Relaxed structures: F-43m ZnSe(100) on C2/c Ba2ZnO3(001)

4 cells of ZnSe(100) on 2 of Ba2ZnO3(001), with [010] along [100]; the film is strained by +2.8% and +0.3% in the plane and −1.7% along its normal. The learned potential PET-MAD placed the film on the substrate, for up to three pairs of terminations. DFT then relaxed up to 6 Å on each side of the interface, with the rest of the substrate held and the rest of the film rigid, and the same atoms of each slab alone.

The interface (24 Ba, 36 O, 28 Se and 40 Zn atoms), relaxed in r2SCAN+rVV10:
128
Lattice="5.8028 0 0 0 11.3282 0 0 0 50.4" pbc="T T F"
O 0.705 4.355 6.718
O 3.606 10.02 6.718
Ba 3.178 4.28 7.033
Ba 0.277 9.944 7.033
O 2.915 1.947 7.881
O 0.014 7.611 7.881
Zn 3.253 0.021 8.05
Ba 0.329 2.322 8.092
Zn 0.351 5.685 8.05
Ba 3.23 7.986 8.092
O 4.865 4.572 9.21
O 2.006 5.615 9.176
O 1.963 10.236 9.21
O 4.907 11.279 9.176
Zn 3.605 5.649 10.295
Zn 0.703 11.313 10.295
Ba 3.586 2.306 10.48
Ba 0.684 7.97 10.48
O 0.956 1.919 10.692
O 3.857 7.583 10.692
Ba 0.692 4.479 11.402
Ba 3.593 10.143 11.402
O 3.439 4.546 11.937
O 0.537 10.21 11.937
O 3.748 1.118 12.799
O 0.846 6.782 12.799
Ba 0.7 1.177 13.311
Ba 3.602 6.841 13.311
O 0.402 3.725 14.034
O 3.303 9.389 14.034
Ba 3.605 3.339 14.281
Ba 0.704 9.003 14.281
Zn 0.693 5.641 14.414
Zn 3.594 11.305 14.414
O 2.332 1.077 15.501
O 2.332 5.631 15.501
O 5.234 6.741 15.501
O 5.234 11.295 15.501
Zn 3.972 5.641 16.588
Zn 1.07 11.305 16.588
Ba 1.06 3.339 16.721
Ba 3.961 9.003 16.721
O 4.263 3.725 16.969
O 1.361 9.389 16.969
Ba 3.964 1.177 17.691
Ba 1.063 6.841 17.691
O 0.917 1.118 18.204
O 3.818 6.782 18.204
O 1.226 4.546 19.065
O 4.127 10.21 19.065
Ba 1.157 10.178 19.532
Ba 4.014 4.419 19.624
O 3.691 1.874 20.345
O 0.833 7.618 20.358
Ba 1.093 2.322 20.538
Ba 3.99 7.969 20.549
Zn 1.135 5.671 20.672
Zn 4.02 11.29 20.725
O 0.009 0.093 21.445
O 5.697 4.601 21.746
O 2.735 5.755 21.833
O 2.846 10.217 22.094
Zn 1.404 0.06 22.833
Ba 1.268 8.046 22.834
Zn 4.437 5.606 22.871
O 1.827 1.932 23.112
O 4.704 7.517 23.143
Ba 4.435 1.772 23.241
Ba 1.636 4.24 23.79
O 0.255 10.622 24.211
O 4.384 4.207 24.276
Ba 3.928 9.341 24.588
Zn 4.928 4.71 26.001
Zn 0.288 11.045 26.061
Se 4.087 0.863 26.738
Se 1.09 3.623 26.892
Se 3.892 6.638 26.85
Se 1.362 9.14 26.934
Zn 2.507 5.127 28.248
Zn 5.471 2.226 28.299
Zn 5.5 7.852 28.279
Zn 2.713 10.728 28.266
Se 1.188 0.812 29.622
Se 4.005 3.672 29.627
Se 1.126 6.488 29.709
Se 4.111 9.325 29.679
Zn 2.604 2.241 31.031
Zn 5.478 5.04 31.038
Zn 2.619 7.917 31.035
Zn 5.545 10.755 31.042
Se 4.061 0.823 32.421
Se 1.159 3.655 32.421
Se 4.061 6.487 32.421
Se 1.159 9.32 32.421
Zn 5.511 2.239 33.808
Zn 2.61 5.072 33.808
Zn 5.511 7.904 33.808
Zn 2.61 10.736 33.808
Se 1.159 0.823 35.195
Se 4.061 3.655 35.195
Se 1.159 6.487 35.195
Se 4.061 9.32 35.195
Zn 2.61 2.239 36.582
Zn 5.511 5.072 36.582
Zn 2.61 7.904 36.582
Zn 5.511 10.736 36.582
Se 4.061 0.823 37.969
Se 1.159 3.655 37.969
Se 4.061 6.487 37.969
Se 1.159 9.32 37.969
Zn 5.511 2.239 39.357
Zn 2.61 5.072 39.357
Zn 5.511 7.904 39.357
Zn 2.61 10.736 39.357
Se 1.151 0.833 40.743
Se 4.065 3.643 40.744
Se 1.151 6.497 40.743
Se 4.065 9.307 40.744
Zn 5.508 5.072 42.141
Zn 5.508 10.736 42.141
Zn 2.605 2.239 42.155
Zn 2.605 7.903 42.155
Se 3.911 0.669 43.584
Se 1.307 3.816 43.585
Se 3.911 6.333 43.584
Se 1.307 9.48 43.585
Zn 5.511 2.243 43.689
Zn 5.511 7.907 43.689

The strained slab of F-43m ZnSe(100) alone (28 Se and 28 Zn atoms), relaxed in r2SCAN+rVV10:
56
Lattice="5.8028 0 0 0 11.3282 0 0 0 30.24" pbc="T T F"
Zn 5.515 5.072 6.63
Zn 5.519 10.739 6.63
Se 3.92 0.983 6.734
Se 1.315 3.501 6.733
Se 3.918 6.648 6.733
Se 1.315 9.163 6.733
Zn 5.521 2.239 8.176
Zn 2.619 5.072 8.162
Zn 5.519 7.903 8.176
Zn 2.619 10.736 8.161
Se 1.161 0.811 9.576
Se 4.077 3.666 9.575
Se 1.159 6.474 9.575
Se 4.075 9.331 9.576
Zn 2.619 2.239 10.95
Zn 2.618 7.901 10.95
Zn 5.52 5.069 10.967
Zn 5.52 10.734 10.967
Se 4.067 0.82 12.342
Se 1.165 3.652 12.342
Se 4.067 6.484 12.342
Se 1.165 9.316 12.342
Zn 5.518 2.236 13.729
Zn 2.616 5.068 13.729
Zn 5.518 7.9 13.729
Zn 2.616 10.732 13.729
Se 1.165 0.82 15.116
Se 4.067 3.652 15.116
Se 1.165 6.484 15.116
Se 4.067 9.316 15.116
Zn 2.616 2.236 16.503
Zn 5.518 5.068 16.503
Zn 2.616 7.9 16.503
Zn 5.518 10.732 16.503
Se 4.067 0.82 17.89
Se 1.165 3.652 17.89
Se 4.067 6.484 17.89
Se 1.165 9.316 17.89
Zn 5.518 2.236 19.277
Zn 2.616 5.068 19.277
Zn 5.518 7.9 19.277
Zn 2.616 10.732 19.277
Se 1.157 0.829 20.664
Se 4.071 3.639 20.665
Se 1.157 6.493 20.664
Se 4.071 9.303 20.665
Zn 2.611 2.236 22.076
Zn 5.514 5.068 22.062
Zn 2.611 7.9 22.076
Zn 5.514 10.732 22.062
Se 3.917 0.665 23.505
Se 1.313 3.812 23.506
Se 3.917 6.329 23.505
Se 1.313 9.476 23.506
Zn 5.517 2.239 23.61
Zn 5.517 7.903 23.61

The interface (24 Ba, 36 O, 28 Se and 40 Zn atoms), relaxed in r2SCAN+rVV10:
128
Lattice="5.8028 0 0 0 11.3282 0 0 0 51.2" pbc="T T F"
O 0.705 4.355 6.517
O 3.606 10.02 6.517
Ba 3.178 4.28 6.832
Ba 0.277 9.944 6.832
O 2.915 1.947 7.681
O 0.014 7.611 7.681
Zn 3.253 0.021 7.85
Zn 0.351 5.685 7.85
Ba 0.329 2.322 7.892
Ba 3.23 7.986 7.892
O 4.865 4.572 9.009
O 2.006 5.615 8.976
O 1.963 10.236 9.009
O 4.907 11.279 8.976
Zn 3.605 5.649 10.094
Zn 0.703 11.313 10.094
Ba 3.586 2.306 10.279
Ba 0.684 7.97 10.279
O 0.956 1.919 10.492
O 3.857 7.583 10.492
Ba 0.692 4.479 11.201
Ba 3.593 10.143 11.201
O 3.439 4.546 11.736
O 0.537 10.21 11.736
O 3.748 1.118 12.598
O 0.846 6.782 12.598
Ba 0.7 1.177 13.11
Ba 3.602 6.841 13.11
O 0.402 3.725 13.833
O 3.303 9.389 13.833
Ba 3.605 3.339 14.081
Ba 0.704 9.003 14.081
Zn 0.693 5.641 14.214
Zn 3.594 11.305 14.214
O 2.332 1.077 15.301
O 2.332 5.631 15.301
O 5.234 6.741 15.301
O 5.234 11.295 15.301
Zn 3.972 5.641 16.387
Zn 1.07 11.305 16.387
Ba 1.06 3.339 16.52
Ba 3.961 9.003 16.52
O 4.263 3.725 16.768
O 1.361 9.389 16.768
Ba 3.964 1.177 17.491
Ba 1.063 6.841 17.491
O 0.917 1.118 18.003
O 3.818 6.782 18.003
O 1.226 4.546 18.865
O 4.127 10.21 18.865
Ba 3.923 4.5 19.399
Ba 1.087 10.184 19.388
O 0.823 7.566 20.044
O 3.808 1.915 20.105
Ba 3.986 8.021 20.206
Ba 1.06 2.312 20.338
Zn 0.999 5.631 20.514
Zn 4.008 11.325 20.57
O 2.66 10.315 21.587
O 5.467 4.668 21.661
O 2.536 5.413 21.685
O 5.579 11.207 21.792
Ba 1.472 8.014 22.548
O 4.289 7.729 22.644
Ba 4.215 2.481 22.698
Zn 4.18 5.825 22.745
Zn 1.493 0.076 22.836
O 1.806 1.997 22.782
Ba 1.295 4.345 23.834
Ba 4.376 9.88 23.806
O 1.84 9.992 24.349
O 3.812 4.766 24.398
Se 0.044 1.379 25.249
Se 0.305 7.089 25.284
Zn 4.187 5.827 25.927
Zn 1.362 9.104 25.952
Zn 4.625 0.492 27.017
Zn 1.014 2.593 26.994
Se 2.937 7.314 27.538
Se 5.698 4.5 27.778
Se 0.062 9.99 27.88
Se 2.867 1.603 28.103
Zn 1.51 5.951 28.992
Zn 4.371 8.434 29.11
Zn 4.404 3.146 29.335
Zn 1.456 0.021 29.369
Se 0.007 1.57 30.616
Se 2.847 4.497 30.577
Se 0.061 7.193 30.578
Se 2.999 9.963 30.59
Zn 4.375 0.145 31.97
Zn 1.474 2.978 31.97
Zn 4.375 5.81 31.97
Zn 1.474 8.642 31.97
Se 2.925 1.562 33.357
Se 0.023 4.394 33.357
Se 2.925 7.226 33.357
Se 0.023 10.058 33.357
Zn 1.474 0.145 34.744
Zn 4.375 2.978 34.744
Zn 1.474 5.81 34.744
Zn 4.375 8.642 34.744
Se 0.023 1.562 36.131
Se 2.925 4.394 36.131
Se 0.023 7.226 36.131
Se 2.925 10.058 36.131
Zn 4.375 0.145 37.518
Zn 1.474 2.978 37.518
Zn 4.375 5.81 37.518
Zn 1.474 8.642 37.518
Se 2.925 1.562 38.905
Se 0.023 4.394 38.905
Se 2.925 7.226 38.905
Se 0.023 10.058 38.905
Zn 1.491 0.16 40.284
Zn 4.355 2.966 40.285
Zn 1.491 5.824 40.284
Zn 4.355 8.63 40.285
Se 0.024 1.563 41.68
Se 2.924 4.397 41.702
Se 0.024 7.227 41.68
Se 2.924 10.061 41.702
Zn 1.114 3.339 42.976
Zn 4.738 5.457 42.978
Zn 1.114 9.003 42.976
Zn 4.738 11.121 42.978
Se 0.014 4.386 44.69
Se 0.014 10.05 44.69

The strained slab of F-43m ZnSe(100) alone (28 Se and 28 Zn atoms), relaxed in r2SCAN+rVV10:
56
Lattice="5.8028 0 0 0 11.3282 0 0 0 33.6" pbc="T T F"
Se 0.018 1.566 6.855
Se 0.02 7.232 6.854
Zn 4.735 0.508 8.57
Zn 1.106 2.62 8.574
Zn 4.737 6.175 8.571
Zn 1.107 8.287 8.572
Se 2.921 1.562 9.847
Se 2.921 7.229 9.846
Se 0.018 4.397 9.87
Se 0.017 10.061 9.868
Zn 1.494 0.128 11.261
Zn 4.348 2.995 11.263
Zn 1.494 5.793 11.262
Zn 4.347 8.662 11.263
Se 0.019 1.561 12.629
Se 0.018 7.228 12.629
Se 2.919 4.394 12.658
Se 2.919 10.058 12.658
Zn 4.37 0.146 14.025
Zn 1.468 2.978 14.025
Zn 4.37 5.81 14.025
Zn 1.468 8.642 14.025
Se 2.919 1.562 15.412
Se 0.018 4.394 15.412
Se 2.919 7.226 15.412
Se 0.018 10.058 15.412
Zn 1.468 0.146 16.799
Zn 4.37 2.978 16.799
Zn 1.468 5.81 16.799
Zn 4.37 8.642 16.799
Se 0.018 1.562 18.186
Se 2.919 4.394 18.186
Se 0.018 7.226 18.186
Se 2.919 10.058 18.186
Zn 4.37 0.146 19.573
Zn 1.468 2.978 19.573
Zn 4.37 5.81 19.573
Zn 1.468 8.642 19.573
Se 2.919 1.562 20.96
Se 0.018 4.394 20.96
Se 2.919 7.226 20.96
Se 0.018 10.058 20.96
Zn 1.486 0.16 22.339
Zn 4.349 2.966 22.34
Zn 1.486 5.824 22.339
Zn 4.349 8.631 22.34
Se 0.018 1.564 23.735
Se 0.018 7.228 23.735
Se 2.919 4.397 23.758
Se 2.919 10.061 23.758
Zn 1.108 3.34 25.031
Zn 4.733 5.457 25.033
Zn 1.108 9.004 25.031
Zn 4.733 11.121 25.033
Se 0.009 4.386 26.745
Se 0.009 10.051 26.745
